Relaxed structures: MgSe/MgS0.625Te0.375 on MgSe(001)

Each layer is strained to the substrate's lattice, and an alloy is one quasirandom cell.

Bulk MgS0.625Te0.375, strained in its (001) plane (16 Mg, 10 S and 6 Te atoms), relaxed in r2SCAN+rVV10:
32
Lattice="8.3919 0 0 0 8.3919 0 0 0 11.8318" pbc="T T T"
Mg 0 0.193 0.921
Mg 8.381 4.003 0.87
Mg 4.194 4.169 1.141
Mg 4.202 0.004 1.157
S 2.022 0.063 2.317
S 6.375 0.05 2.325
S 2.008 4.12 2.348
S 6.373 4.118 2.353
Mg 1.892 6.312 3.526
Mg 6.494 6.299 3.549
Mg 2.059 2.057 3.746
Mg 6.32 2.05 3.742
S 4.193 2.006 5.026
Te 4.189 6.381 5.04
S 8.386 2.026 5.087
S 0.004 6.372 5.078
Mg 0.025 4.198 6.24
Mg 4.219 4.005 6.393
Mg 8.379 0.019 6.56
Mg 4.188 0.201 6.724
S 2.038 0.082 8.013
S 6.336 0.083 8.015
Te 2.069 4.142 8.041
Te 6.366 4.146 8.039
Mg 2.1 6.491 9.452
Mg 6.291 6.491 9.453
Mg 1.921 1.927 9.662
Mg 6.467 1.93 9.663
Te 4.195 2.068 11.209
S 8.39 2.059 11.187
Te 0 6.33 11.203
Te 4.196 6.307 11.228

A superlattice of the two layers (48 Mg, 17 S, 24 Se and 7 Te atoms), relaxed in r2SCAN:
96
Lattice="8.3919 0 0 0 8.3919 0 0 0 35.5243" pbc="T T T"
Mg 0 4.193 0.612
Mg -0.001 8.388 0.589
Mg 4.195 0.154 0.719
Mg 4.195 4.039 0.739
Se 2.064 0.021 2.154
Se 6.326 0.021 2.154
Se 2.065 4.168 2.168
Se 6.326 4.168 2.168
Mg 2.097 6.295 3.638
Mg 6.294 6.295 3.638
Mg 2.067 2.09 3.688
Mg 6.324 2.091 3.687
Se 0 6.293 5.149
Se 4.196 6.293 5.141
Se -0.001 2.095 5.208
Se 4.196 2.094 5.152
Mg 0 4.209 6.674
Mg 4.196 4.196 6.654
Mg 0 8.374 6.675
Mg 4.196 8.387 6.655
Se 2.103 4.197 8.164
Se 6.289 4.197 8.165
Se 2.103 8.387 8.164
Se 6.289 8.387 8.164
Mg 2.098 2.095 9.665
Mg 6.294 2.095 9.665
Mg 2.098 6.293 9.668
Mg 6.293 6.293 9.668
Se 0 2.093 11.169
Se 4.196 2.093 11.166
Se 0 6.296 11.168
Se 4.196 6.296 11.161
Mg 0 4.196 12.668
Mg 4.196 4.199 12.657
Mg 0 8.389 12.679
Mg 4.196 8.386 12.669
Se 2.104 4.204 14.159
Se 6.288 4.204 14.159
Se 2.104 8.382 14.177
Se 6.288 8.382 14.177
Mg 2.125 2.105 15.654
Mg 6.267 2.106 15.653
Mg 2.105 6.284 15.689
Mg 6.287 6.284 15.689
Se 0 2.117 17.101
Se 4.196 2.114 17.186
Se 0 6.275 17.181
Se 4.196 6.274 17.203
Mg 0 0.043 18.591
Mg 4.197 0.003 18.67
Mg -0.001 4.15 18.654
Mg 4.196 4.189 18.73
S 2.065 0.035 19.947
S 6.328 0.035 19.947
S 2.065 4.16 20.044
S 6.326 4.16 20.044
Mg 1.945 6.333 21.257
Mg 6.446 6.333 21.258
Mg 2.084 2.049 21.396
Mg 6.308 2.049 21.396
S 0 2.022 22.749
S 4.196 2.007 22.736
S 0 6.377 22.757
Te 4.195 6.397 22.821
Mg 0.002 4.198 23.943
Mg 4.198 3.998 24.129
Mg 8.39 0.019 24.268
Mg 4.194 0.227 24.479
S 2.035 0.076 25.761
S 6.354 0.077 25.76
Te 2.039 4.132 25.779
Te 6.356 4.134 25.779
Mg 2.103 6.483 27.215
Mg 6.286 6.484 27.216
Mg 1.909 1.916 27.425
Mg 6.48 1.917 27.425
Te 4.195 2.046 28.977
S 8.391 2.034 28.975
Te 4.194 6.33 29.003
Te 8.391 6.339 28.979
Mg 8.39 3.999 30.475
Mg -0.001 0.182 30.584
Mg 4.195 4.173 30.72
Mg 4.196 0.008 30.81
S 2.016 4.12 31.943
S 6.373 4.12 31.943
S 2.021 0.066 32.016
S 6.37 0.066 32.017
Mg 1.888 6.272 33.191
Mg 6.502 6.271 33.193
Mg 2.071 2.112 33.421
Mg 6.319 2.111 33.421
S 4.195 2.104 34.739
Te 4.195 6.28 34.678
S -0.001 2.105 34.787
S -0.001 6.28 34.756
